Relaxed structures from a DFT study of an N dangling bond (backed by three Ga) near the interface of Si3N4 on the polar faces of GaN

They can include metastable forms and reference structures, such as a clean host or a free molecule. Learned potentials proposed many of the starting structures, and made any amorphous part.

A periodic cell (Ga75H20N146Si50, charge +1), relaxed in HSE06:
291
Lattice="11.4786 0 0 -0.4415 11.4701 0 -0.2932 -0.2245 23.9293" pbc="T T T"
N 10.187 1.257 0.44
N 0.015 6.644 0.516
N 7.509 10.427 0.59
N 9.169 4.44 0.684
N 6.989 1.996 0.823
N 0.755 3.59 0.839
N 6.12 4.996 0.751
N 2.163 8.867 0.834
N 10.562 9.648 0.756
N 4.287 11.104 0.806
N 1.701 0.443 0.855
N 3.829 2.729 0.852
N 3.054 5.792 0.864
N 8.316 7.372 0.872
N 5.254 8.099 0.854
Ga 8.733 2.518 1.246
Ga 10.151 7.853 1.341
Ga 9.251 10.995 1.28
Ga 6.572 0.263 1.35
Ga 0.424 1.697 1.364
Ga 5.681 3.186 1.42
Ga 10.942 4.888 1.421
Ga 4.749 6.28 1.413
Ga 1.778 7.039 1.358
Ga 7.012 8.692 1.393
Ga 0.861 10.201 1.418
Ga 3.376 0.925 1.492
Ga 2.579 4.107 1.476
Ga 7.825 5.579 1.471
Ga 3.911 9.342 1.502
N 9.22 10.948 3.243
N 6.558 0.181 3.316
N 0.364 1.754 3.335
N 8.805 2.522 3.256
N 10.964 4.848 3.335
N 1.689 7.102 3.342
N 10.109 7.863 3.287
N 7.016 8.65 3.328
N 3.482 0.962 3.424
N 5.654 3.272 3.372
N 2.571 4.018 3.412
N 7.871 5.568 3.375
N 4.82 6.331 3.374
N 3.912 9.371 3.408
N 0.821 10.137 3.372
Ga 7.017 1.993 3.922
Ga 1.688 0.465 4.004
Ga 10.095 1.25 3.976
Ga 3.903 2.751 4.041
Ga 0.803 3.524 4.003
Ga 9.21 4.283 3.983
Ga 6.1 5.04 4.024
Ga 3.026 5.824 3.985
Ga -0.052 6.614 4.016
Ga 8.341 7.367 3.977
Ga 5.256 8.102 4.019
Ga 2.127 8.868 4.029
Ga 10.533 9.66 3.966
Ga 7.464 10.431 3.974
Ga 4.366 11.165 4.033
N 10.096 1.228 5.938
N 7.01 1.986 5.902
N 9.215 4.284 5.928
N 3.026 5.817 5.945
N 8.34 7.361 5.922
N 10.529 9.657 5.921
N 7.46 10.417 5.925
N 1.692 0.465 5.966
N 3.905 2.752 5.983
N 0.811 3.521 5.954
N 6.118 5.04 5.959
N -0.066 6.593 5.958
N 5.244 8.106 5.958
N 2.136 8.881 5.97
N 4.357 11.167 5.977
Ga 6.569 0.213 6.589
Ga 3.457 0.969 6.62
Ga 0.381 1.74 6.623
Ga 8.762 2.497 6.574
Ga 5.682 3.247 6.587
Ga 2.581 4.034 6.605
Ga 10.98 4.798 6.593
Ga 7.887 5.568 6.556
Ga 4.79 6.313 6.594
Ga 1.714 7.092 6.598
Ga 10.099 7.887 6.592
Ga 7.01 8.635 6.573
Ga 3.909 9.377 6.599
Ga 0.812 10.157 6.62
Ga 9.217 10.918 6.602
N 8.761 2.5 8.529
N 5.675 3.239 8.54
N 10.994 4.796 8.544
N 7.885 5.574 8.495
N 4.793 6.295 8.542
N 1.719 7.09 8.539
N 10.108 7.908 8.543
N 7.001 8.632 8.515
N 3.901 9.359 8.543
N 6.556 0.196 8.551
N 3.455 0.966 8.575
N 0.392 1.733 8.594
N 2.583 4.023 8.56
N 0.819 10.149 8.589
N 9.216 10.912 8.563
Ga 9.206 4.304 9.127
Ga -0.054 6.607 9.142
Ga 8.337 7.359 9.127
Ga 5.24 8.085 9.145
Ga 10.089 1.232 9.192
Ga 6.998 1.979 9.188
Ga 3.904 2.752 9.215
Ga 0.839 3.519 9.242
Ga 6.133 5.021 9.156
Ga 3.02 5.804 9.204
Ga 2.141 8.862 9.218
Ga 7.447 10.4 9.191
Ga 4.329 11.141 9.179
Ga 1.712 0.445 9.278
Ga 10.547 9.681 9.281
N 8.346 7.377 11.044
N 10.067 1.243 11.134
N 9.201 4.338 11.056
N 6.146 4.981 11.112
N -0.06 6.637 11.065
N 5.252 8.042 11.085
N 4.29 11.087 11.119
N 6.998 1.955 11.158
N 3.902 2.754 11.173
N 0.836 3.531 11.24
N 3.012 5.802 11.154
N 2.151 8.831 11.179
N 7.433 10.392 11.164
N 1.722 0.425 11.259
N 10.556 9.739 11.319
Ga 6.482 0.153 11.735
Ga 8.777 2.561 11.702
Ga 10.964 4.866 11.652
Ga 7.875 5.621 11.723
Ga 4.805 6.246 11.719
Ga 10.09 7.896 11.746
Ga 7.002 8.584 11.718
Ga 0.359 1.712 11.844
Ga 5.673 3.211 11.775
Ga 1.677 7.051 11.819
Ga 3.935 9.276 11.752
Ga 3.495 0.958 11.863
Ga 2.615 4.05 11.93
Ga 9.132 11 11.862
Ga 0.933 10.103 12.001
H 0.217 1.522 13.389
H 3.747 1.096 13.451
N 6.121 0 13.576
N 8.942 2.942 13.56
N 10.801 5.189 13.591
N 8.09 5.77 13.645
N 5.028 6.082 13.62
N 6.983 8.277 13.615
N 1.4 7.118 13.748
N 9.992 7.811 13.65
N 2.972 4.256 13.816
N 4.059 8.661 13.756
N 5.594 3.11 13.882
N 9.028 -0.009 13.955
H -0.006 4.53 14.006
N 1.569 9.8 13.965
H 6.567 3.358 14.092
Si 9.159 4.564 14.082
H 4.264 9.596 14.136
Si 8.397 7.41 14.172
Si 5.497 7.595 14.21
Si -0.219 6.826 14.269
Si 4.577 4.622 14.371
H 0.472 2.652 14.464
Si 2.383 8.324 14.488
H 9.331 10.969 14.496
Si 5.623 1.321 14.613
Si 8.847 1.706 14.724
Si 6.969 11.167 14.654
N 0.577 3.387 15.166
N 7.274 1.362 15.323
Si 2.201 3.888 15.284
Si 0.903 10.585 15.257
N 1.54 0.789 15.517
N 9.224 4.318 15.75
N 10.68 10.642 15.685
N 4.685 0.442 15.948
N 10.118 1.831 15.916
N 3.396 2.716 15.867
N 5.692 7.645 15.926
N 8.46 7.855 15.893
N -0.385 6.774 16.025
N 6.605 10.178 15.982
N 4.734 4.798 16.109
Si 10.633 3.452 16.17
N 2.802 8.025 16.188
Si -0.081 0.799 16.285
Si 3.041 1.152 16.292
H 9.083 5.118 16.349
N 1.969 5.231 16.428
Si 7.026 8.588 16.48
Si 9.814 7.575 16.907
Si 4.37 7.913 16.914
N 1.287 10.012 16.9
Si 4.571 3.302 17.003
Si 5.293 10.839 16.985
H 6.453 2.006 17.116
Si 3.472 5.358 17.214
Si 0.503 5.737 17.159
Si -0.362 10.191 17.299
N 11.077 4.201 17.62
Si 2.51 9.157 17.605
N 4.24 9.555 17.553
N 5.715 2.3 17.761
H 6.817 5.987 17.756
N 2.586 1.326 17.933
N -0.127 0.304 18.014
N 10.307 8.908 17.953
N 9.399 6.423 18.101
N 4.08 6.669 18.119
N 3.533 3.973 18.223
N 7.017 8.756 18.218
N 6.859 0.03 18.335
H 1.988 0.61 18.315
H 8.784 2.108 18.606
N 0.59 6.737 18.599
Si 7.92 5.918 18.727
Si 2.713 2.691 18.943
Si 10.058 3.871 19.04
N 9.656 2.192 19.121
Si 7.41 10.286 19.066
Si 5.885 1.236 19.216
N 8.345 4.377 19.308
N 2.096 8.842 19.349
Si 10.388 0.687 19.43
Si 10.559 6.499 19.388
N 9.016 10.68 19.532
Si 10.114 9.312 19.644
Si 6.437 8.014 19.705
Si 4.24 6.215 19.83
Si 1.592 7.259 19.934
N 5.006 -0.183 20.041
N 3.928 2.189 20.049
N 1.373 3.024 19.999
N 10.914 4.957 20.085
N 5.413 4.846 20.181
N 7.434 6.735 20.194
N 2.54 5.843 20.275
N 9.843 7.788 20.312
N 4.85 7.88 20.324
N 6.441 2.431 20.428
Si 7.11 4.029 20.435
N 2.135 0.304 20.52
Si 1.124 4.649 20.614
N 6.938 9.412 20.572
N -0.045 9.879 20.635
Si 1.692 10.047 20.595
Si 3.778 0.672 20.812
Si 4.918 3.303 20.781
Si 4.716 9.638 20.925
Si 1.134 1.598 21.075
H -0.402 10.709 21.127
N 10.986 0.966 21.157
Si 8.59 7.338 21.337
N 0.658 7.361 21.52
H 0.141 8.238 21.477
H 7.639 0.953 21.679
N 3.067 9.835 21.735
N 7.749 8.983 21.768
N 8.306 0.411 22.237
N 7.345 4.317 22.17
N 0.74 4.852 22.316
N 4.492 3.608 22.413
N 9.468 6.108 22.351
N 4.013 0.932 22.488
Si 9.782 1.319 22.542
N 10.102 3.081 22.531
H 5.444 6.104 22.543
N 5.415 10.17 22.453
N 1.655 2.319 22.557
Si -0.195 6.261 22.63
Si 8.934 4.418 22.849
Si 7.105 10.343 22.753
Si 5.758 4.714 22.934
Si 3.932 10.832 23.003
Si 3.392 2.405 23.069
Si 0.363 3.379 23.052
H 1.927 8.656 23.744
H 10.346 9.449 23.67
H 8.032 7.074 23.79
H 4.923 7.906 23.765

A periodic cell (Ga150H41N292Si100, charge +1), relaxed in HSE06:
583
Lattice="11.0371 11.4701 0 -11.9201 11.4701 0 -0.2932 -0.2245 23.9293" pbc="T T T"
H -4.235 10.305 0.021
N -1.291 1.244 0.441
N -1.763 12.714 0.437
N 0.025 6.635 0.538
N -0.424 18.108 0.513
N 7.504 10.42 0.585
N -2.3 4.417 0.689
N -2.749 15.899 0.674
N 0.766 3.578 0.837
N 2.156 8.862 0.833
N -0.944 9.643 0.789
N -7.171 11.092 0.777
N 4.281 11.099 0.799
N -4.928 13.444 0.81
N 6.546 13.456 0.827
N -8.08 14.191 0.839
N 3.383 14.192 0.844
N 0.307 15.047 0.831
N -5.789 16.464 0.753
N 5.678 16.453 0.756
N 1.729 20.332 0.835
N -1.358 21.111 0.752
N 3.057 5.788 0.875
N -3.177 7.363 0.927
N -6.214 8.081 0.898
N 5.251 8.096 0.851
N -10.222 11.906 0.853
N 1.245 11.909 0.858
N 2.609 17.25 0.87
N -3.602 18.837 0.868
N -4.062 10.409 1.008
Ga 8.293 13.982 1.24
Ga -2.25 10.978 1.319
Ga 9.249 10.988 1.274
Ga 6.126 11.724 1.344
Ga -3.185 13.974 1.254
Ga -1.768 19.316 1.336
Ga 0.424 1.691 1.36
Ga -0.53 4.882 1.418
Ga 4.753 6.275 1.41
Ga 1.775 7.034 1.367
Ga -1.349 7.846 1.352
Ga 7.01 8.686 1.387
Ga -10.615 10.193 1.411
Ga 0.834 10.19 1.397
Ga -0.042 13.156 1.36
Ga 5.237 14.649 1.416
Ga -6.23 14.651 1.409
Ga -0.978 16.351 1.413
Ga 4.305 17.736 1.416
Ga 1.339 18.505 1.356
Ga 2.587 4.095 1.467
Ga -3.644 5.568 1.457
Ga -7.556 9.342 1.497
Ga 3.901 9.337 1.495
Ga -5.388 11.748 1.451
Ga -8.535 12.378 1.458
Ga 2.922 12.389 1.483
Ga 2.13 15.564 1.471
Ga -4.086 17.042 1.466
Ga -4.48 8.621 1.563
N 9.217 10.939 3.24
N 0.361 1.748 3.333
N -2.677 2.511 3.255
N -0.513 4.838 3.337
N 1.69 7.095 3.35
N -1.375 7.851 3.313
N 7.014 8.645 3.323
N -2.26 10.946 3.297
N 6.112 11.643 3.313
N -0.087 13.219 3.336
N -3.122 13.987 3.267
N -0.958 16.313 3.33
N 1.245 18.566 3.342
N -1.813 19.327 3.284
N 2.573 4.01 3.407
N -3.609 5.554 3.376
N 4.822 6.328 3.373
N -7.569 9.369 3.414
N 3.908 9.366 3.403
N 0.814 10.129 3.366
N -5.386 11.673 3.402
N -8.441 12.424 3.406
N 3.034 12.426 3.418
N -6.265 14.74 3.367
N 5.206 14.733 3.371
N 2.122 15.478 3.409
N -4.047 17.034 3.373
N 4.37 17.789 3.384
N 0.376 21.6 3.369
N -4.477 8.618 3.466
Ga 6.573 13.455 3.915
Ga 0.804 3.518 3.997
Ga -2.27 4.273 3.978
Ga 3.027 5.817 3.978
Ga -0.054 6.606 4.018
Ga -3.129 7.338 4.019
Ga 5.252 8.1 4.013
Ga 2.121 8.865 4.023
Ga -0.951 9.652 3.979
Ga -4.023 10.432 4.01
Ga 7.461 10.425 3.968
Ga 4.36 11.16 4.026
Ga -10.233 11.931 3.991
Ga 1.238 11.926 3.994
Ga -1.83 12.714 3.993
Ga 9.651 12.712 3.97
Ga -4.908 13.473 3.958
Ga -8.017 14.212 4.029
Ga 3.456 14.213 4.036
Ga 0.356 14.986 4
Ga -2.711 15.748 3.982
Ga -5.82 16.508 4.018
Ga 5.658 16.502 4.022
Ga 2.578 17.282 3.982
Ga -0.496 18.078 4.011
Ga -3.58 18.832 3.972
Ga 1.683 20.333 4.025
Ga -1.39 21.125 3.961
Ga -6.249 8.085 4.061
Ga -7.132 11.162 4.06
N -1.386 1.221 5.935
N -2.265 4.275 5.928
N 3.026 5.812 5.942
N -0.95 9.65 5.937
N 7.457 10.413 5.921
N 6.565 13.449 5.898
N -4.912 13.462 5.929
N -2.706 15.753 5.929
N 2.577 17.278 5.946
N -3.583 18.828 5.919
N -1.395 21.122 5.917
N 0.81 3.514 5.95
N -0.065 6.585 5.962
N -3.136 7.345 5.958
N -6.252 8.095 5.993
N 5.242 8.104 5.954
N -9.349 8.876 5.97
N 2.134 8.878 5.968
N -4.024 10.416 5.96
N -7.134 11.161 6.001
N 4.353 11.163 5.973
N -10.231 11.93 5.959
N 1.246 11.93 5.962
N -1.828 12.699 5.955
N -8.016 14.217 5.977
N 3.459 14.216 5.98
N 0.365 14.986 5.953
N -5.803 16.508 5.956
N 5.673 16.503 5.962
N -0.512 18.058 5.955
Ga 0.378 1.734 6.616
Ga -2.719 2.49 6.568
Ga 2.579 4.029 6.597
Ga -0.5 4.791 6.589
Ga -3.595 5.553 6.564
Ga 4.789 6.311 6.587
Ga 1.714 7.088 6.592
Ga -1.376 7.88 6.602
Ga -4.475 8.626 6.579
Ga 7.007 8.631 6.567
Ga -7.583 9.372 6.614
Ga 3.905 9.374 6.594
Ga -10.671 10.153 6.614
Ga 0.81 10.152 6.62
Ga -2.263 10.915 6.612
Ga 9.213 10.913 6.597
Ga -5.359 11.682 6.6
Ga 6.124 11.678 6.583
Ga -8.472 12.439 6.622
Ga 3.011 12.434 6.614
Ga -0.062 13.205 6.625
Ga -3.158 13.969 6.586
Ga -6.245 14.719 6.592
Ga 5.236 14.709 6.582
Ga 2.134 15.497 6.602
Ga -0.942 16.264 6.592
Ga -4.036 17.036 6.553
Ga 4.341 17.769 6.601
Ga 1.268 18.557 6.595
Ga -1.824 19.353 6.588
N -2.721 2.494 8.524
N -0.488 4.791 8.54
N -3.599 5.564 8.501
N -6.692 6.286 8.548
N 4.792 6.295 8.537
N 1.718 7.089 8.533
N -4.483 8.627 8.522
N 6.999 8.63 8.511
N 3.898 9.357 8.538
N 6.111 11.662 8.546
N -3.161 13.972 8.538
N -6.251 14.712 8.542
N 5.229 14.702 8.536
N -0.929 16.264 8.543
N -4.038 17.043 8.493
N 1.273 18.557 8.537
N -1.815 19.375 8.54
N 0.387 1.729 8.588
N 2.579 4.022 8.554
N -1.371 7.904 8.551
N -7.587 9.356 8.553
N -10.665 10.148 8.585
N 0.817 10.148 8.589
N -2.264 10.911 8.572
N 9.212 10.908 8.559
N -5.371 11.667 8.561
N -8.473 12.438 8.576
N 3.01 12.432 8.571
N -0.052 13.2 8.596
N 2.137 15.489 8.559
Ga -2.274 4.297 9.123
Ga -0.054 6.601 9.137
Ga -3.145 7.353 9.121
Ga -6.245 8.079 9.143
Ga 5.238 8.085 9.139
Ga -2.717 15.776 9.129
Ga -0.499 18.074 9.14
Ga -3.586 18.828 9.123
Ga -1.393 1.228 9.186
Ga 0.835 3.516 9.234
Ga -5.351 5.013 9.155
Ga 3.017 5.803 9.196
Ga -9.346 8.859 9.22
Ga 2.138 8.86 9.214
Ga -4.036 10.397 9.19
Ga 7.444 10.398 9.187
Ga -7.159 11.141 9.177
Ga 4.325 11.139 9.174
Ga -1.834 12.701 9.194
Ga 6.553 13.444 9.184
Ga -4.927 13.452 9.188
Ga -8.022 14.223 9.213
Ga 3.458 14.218 9.212
Ga 0.393 14.986 9.242
Ga -5.79 16.493 9.154
Ga 2.571 17.269 9.204
Ga -0.932 9.679 9.282
Ga -10.214 11.913 9.276
Ga 1.268 11.912 9.277
Ga -1.377 21.149 9.278
N -2.279 4.332 11.049
N -3.136 7.372 11.036
N -3.576 18.848 11.041
N -1.414 1.239 11.129
N -5.337 4.975 11.108
N 3.01 5.804 11.144
N -0.059 6.632 11.057
N -6.234 8.038 11.081
N 5.252 8.045 11.079
N -7.197 11.087 11.113
N 4.287 11.087 11.114
N -1.857 12.714 11.135
N -2.722 15.812 11.056
N -5.775 16.456 11.109
N -0.505 18.106 11.062
N 0.832 3.528 11.231
N -9.334 8.829 11.178
N 2.149 8.83 11.175
N -4.05 10.39 11.161
N 7.43 10.392 11.16
N -4.926 13.431 11.156
N 6.553 13.422 11.154
N -8.022 14.226 11.169
N 3.457 14.221 11.17
N 0.39 14.999 11.239
N 2.563 17.269 11.152
N -0.925 9.739 11.316
N -10.202 11.894 11.257
N 1.278 11.894 11.257
N -1.368 21.208 11.316
Ga -0.518 4.864 11.647
Ga -2.704 2.558 11.697
Ga -3.606 5.615 11.711
Ga -6.679 6.241 11.711
Ga 4.801 6.25 11.711
Ga -1.389 7.893 11.731
Ga -4.482 8.581 11.705
Ga 7.001 8.585 11.714
Ga -7.548 9.275 11.747
Ga 3.933 9.276 11.748
Ga -5.443 11.626 11.717
Ga 6.038 11.622 11.732
Ga -3.146 14.034 11.699
Ga -0.958 16.336 11.653
Ga -4.047 17.094 11.724
Ga -1.832 19.366 11.744
Ga 0.355 1.711 11.839
Ga 1.675 7.05 11.814
Ga -0.086 13.18 11.844
Ga -6.252 14.687 11.772
Ga 5.228 14.677 11.774
Ga 1.232 18.52 11.818
Ga 2.608 4.053 11.918
Ga -2.35 10.999 11.859
Ga 9.129 10.999 11.861
Ga -8.429 12.43 11.856
Ga 3.05 12.426 11.86
Ga 2.168 15.517 11.929
Ga -10.549 10.103 12.003
Ga 0.93 10.101 12
H 0.211 1.52 13.384
H -8.174 12.583 13.442
H 3.301 12.564 13.447
H -0.225 12.988 13.389
N -2.536 2.938 13.552
N -0.683 5.189 13.583
N -3.395 5.761 13.627
N -6.46 6.076 13.61
N 5.023 6.094 13.61
N -1.489 7.806 13.628
N -4.502 8.263 13.595
N 6.985 8.282 13.612
N -5.813 11.479 13.552
N 5.677 11.469 13.573
N -2.976 14.42 13.554
N -1.12 16.664 13.591
N -3.832 17.246 13.645
N -1.928 19.284 13.648
N 1.395 7.123 13.739
N -7.425 8.661 13.745
N 4.058 8.668 13.749
N 0.956 18.592 13.744
N 2.953 4.276 13.799
N 2.524 15.721 13.813
N -2.897 11.467 13.939
N -6.343 14.596 13.874
N 5.148 14.578 13.877
H -0.015 4.527 14.002
N -9.915 9.806 13.962
N 1.568 9.804 13.958
N 8.585 11.46 13.952
H -0.45 16.003 14.009
Si -2.324 4.561 14.074
Si -3.084 7.401 14.146
H -7.213 9.594 14.127
H 4.26 9.604 14.13
H -5.372 14.847 14.091
H 6.12 14.828 14.088
Si -2.762 16.039 14.081
Si -5.988 7.588 14.195
Si 5.497 7.603 14.205
Si -3.523 18.887 14.173
Si -0.225 6.826 14.26
Si -0.661 18.3 14.269
Si -7.365 16.11 14.36
Si 4.13 16.089 14.367
H 0.457 2.652 14.462
Si 2.38 8.327 14.481
H -2.158 10.971 14.486
H 9.329 10.969 14.495
H 0.026 14.121 14.462
Si 1.939 19.799 14.485
Si -4.52 11.177 14.623
Si -6.313 12.804 14.584
Si 5.179 12.79 14.611
Si 6.968 11.167 14.651
Si -3.079 13.181 14.713
Si 8.403 13.177 14.72
N 0.558 3.395 15.156
N 0.131 14.857 15.163
Si 2.178 3.909 15.268
Si -10.579 10.593 15.255
Si 0.9 10.584 15.252
N -4.658 12.84 15.29
N 6.83 12.834 15.317
Si 1.756 15.356 15.284
N -10.393 12.27 15.508
N 1.095 12.259 15.515
N -2.271 4.316 15.741
N -0.803 10.641 15.67
N -2.698 15.791 15.748
N -1.242 22.114 15.687
N -8.553 14.21 15.849
N -1.369 1.833 15.914
N -5.792 7.634 15.907
N 5.695 7.653 15.921
N -3.019 7.843 15.853
N -4.894 10.165 15.925
N -7.262 11.932 15.905
N 4.243 11.913 15.944
N -1.809 13.301 15.905
N 2.953 14.184 15.863
N -3.456 19.332 15.894
N -0.397 6.775 16.011
N 6.607 10.183 15.982
N -0.825 18.247 16.023
N -7.22 16.299 16.094
N 4.289 16.266 16.103
Si -0.86 3.457 16.169
N -8.679 8.031 16.179
N 2.804 8.031 16.176
Si -1.291 14.921 16.169
Si -0.089 0.804 16.285
Si -0.531 12.265 16.276
Si -8.896 12.646 16.279
Si 2.597 12.621 16.29
H -2.837 16.59 16.349
H -2.435 5.103 16.353
N 1.945 5.252 16.403
Si -4.448 8.577 16.433
N 1.527 16.699 16.424
Si 7.029 8.593 16.482
Si -1.684 7.568 16.891
Si -7.106 7.913 16.904
Si 4.371 7.924 16.906
N -10.185 10.028 16.897
N 1.28 10.006 16.893
Si -6.21 10.857 16.913
Si -2.1 19.053 16.909
Si 5.296 10.843 16.988
Si -7.392 14.806 16.986
Si 4.13 14.771 16.999
H -5.515 13.514 17.066
H 6.013 13.474 17.112
Si 3.44 5.389 17.2
Si 0.486 5.745 17.151
Si 3.029 16.828 17.214
Si 0.064 17.208 17.157
Si -0.371 10.183 17.288
Si -0.797 21.671 17.303
N -7.232 9.566 17.525
N 4.237 9.562 17.546
N -0.413 4.208 17.613
Si -8.964 9.162 17.595
Si 2.504 9.155 17.603
N -0.842 15.673 17.616
N -6.238 13.82 17.721
H -4.681 6.039 17.847
N 5.273 13.766 17.755
H -5.093 17.465 17.753
N -1.191 8.904 17.928
N -9.331 12.825 17.925
N 2.14 12.797 17.93
N -0.13 0.316 18.011
N -0.582 11.768 18
N -1.6 20.383 17.956
N -2.09 6.419 18.086
N 4.066 6.689 18.11
N -4.401 8.76 18.15
N -2.513 17.9 18.102
N 3.631 18.145 18.106
N 3.493 4.002 18.206
N 7.018 8.76 18.218
N -5.086 11.583 18.171
N 3.094 15.441 18.218
N 6.426 11.502 18.338
H -9.881 12.085 18.333
H 1.537 12.084 18.311
N 0.591 6.744 18.585
H 8.326 13.59 18.625
N 0.158 18.206 18.596
H -3.162 13.597 18.651
Si -3.992 17.395 18.726
Si -3.559 5.982 18.798
Si -4.123 10.354 18.871
Si -9.251 14.196 18.939
Si 2.274 14.161 18.941
Si -1.423 3.887 19.047
Si -1.856 15.342 19.039
N -1.831 2.205 19.125
Si 7.424 10.288 19.07
Si -6.027 12.738 19.149
N -2.259 13.662 19.11
Si 5.45 12.71 19.216
N -3.129 4.417 19.339
N -9.373 8.845 19.334
N 2.098 8.84 19.343
N -3.57 15.852 19.306
Si -1.09 0.699 19.43
Si -0.923 6.505 19.369
Si -1.553 12.139 19.413
Si -1.35 17.973 19.388
N -2.513 10.668 19.49
N 9.031 10.683 19.531
Si -1.393 9.288 19.624
Si 6.444 8.021 19.71
Si -4.981 8.116 19.714
Si -1.785 20.787 19.651
Si 4.229 6.232 19.822
Si 3.844 17.727 19.826
Si 1.581 7.26 19.938
Si 1.17 18.731 19.927
N 1.299 3.026 19.97
N 4.564 11.289 20.034
N -6.948 11.394 19.955
N 3.491 13.664 20.046
N 0.933 14.495 19.993
N -0.559 4.973 20.076
N -8.109 13.753 20.119
N -0.996 16.429 20.08
N -3.988 6.85 20.248
N 4.993 16.331 20.182
N -6.517 16.355 20.172
N -4.479 18.21 20.193
N 2.536 5.848 20.268
N -1.594 7.767 20.309
N -6.585 7.908 20.273
N 4.851 7.895 20.315
N -4.846 9.745 20.313
N 2.124 17.323 20.273
N -2.066 19.261 20.314
N -5.529 13.939 20.365
N 6.004 13.907 20.423
Si -4.822 15.506 20.418
Si -4.357 4.034 20.451
N -9.786 11.786 20.51
N 1.696 11.775 20.509
Si 1.109 4.649 20.611
N 6.964 9.412 20.572
N -0.058 9.89 20.579
Si 1.676 10.047 20.577
Si -9.749 10.061 20.586
Si 0.698 16.125 20.611
N -0.457 21.346 20.636
Si -6.695 9.733 20.802
Si 3.338 12.144 20.806
Si -8.151 12.195 20.801
Si -7.03 14.815 20.763
Si 4.481 14.788 20.771
Si 4.695 9.64 20.916
Si 1.131 1.604 21.062
H -0.416 10.698 21.101
N -0.932 12.412 21.136
Si 0.691 13.062 21.062
H -0.815 22.179 21.124
N -0.491 0.955 21.155
Si -3.319 18.805 21.336
Si -2.794 7.37 21.466
N 0.682 7.364 21.545
H 0.128 8.217 21.492
N 0.229 18.826 21.518
H -0.281 19.709 21.479
N 3.057 9.839 21.724
N -8.335 9.88 21.674
H 7.198 12.425 21.684
N 7.765 8.981 21.772
Si -4.218 10.089 21.909
N -3.554 11.749 22.145
N -4.121 4.311 22.183
N 7.865 11.877 22.236
N -4.571 15.774 22.158
N 0.772 4.837 22.319
N -3.28 8.742 22.316
N 0.298 16.31 22.314
N -2.446 17.566 22.344
N -1.94 6.033 22.362
N -5.946 10.146 22.399
N 5.41 10.163 22.441
N -7.407 15.097 22.416
N 4.055 15.078 22.407
Si -1.688 1.309 22.541
N 1.677 2.309 22.543
N -1.356 3.061 22.535
H -4.36 12.291 22.472
N -7.848 12.405 22.475
N 3.572 12.4 22.482
Si -2.124 12.731 22.501
N 1.211 13.778 22.547
N -1.82 14.518 22.516
H -6.029 6.101 22.55
H 5.483 6.115 22.55
Si -0.175 6.237 22.644
Si -0.631 17.724 22.624
Si 7.102 10.337 22.745
Si -2.515 4.412 22.848
Si -2.981 15.867 22.835
Si -6.146 16.187 22.934
Si 5.328 16.183 22.936
Si 0.383 3.365 23.047
Si -7.421 10.828 22.958
Si 3.927 10.828 22.995
Si -8.497 13.871 23.05
Si -0.085 14.833 23.042
Si 2.954 13.875 23.059
H 1.914 8.636 23.742
H -1.306 9.401 23.699
H 1.496 20.124 23.745
H -1.574 20.912 23.667
H -3.52 7.298 23.848
H -6.467 7.912 23.81
H 4.92 7.9 23.763
H -3.887 18.537 23.786
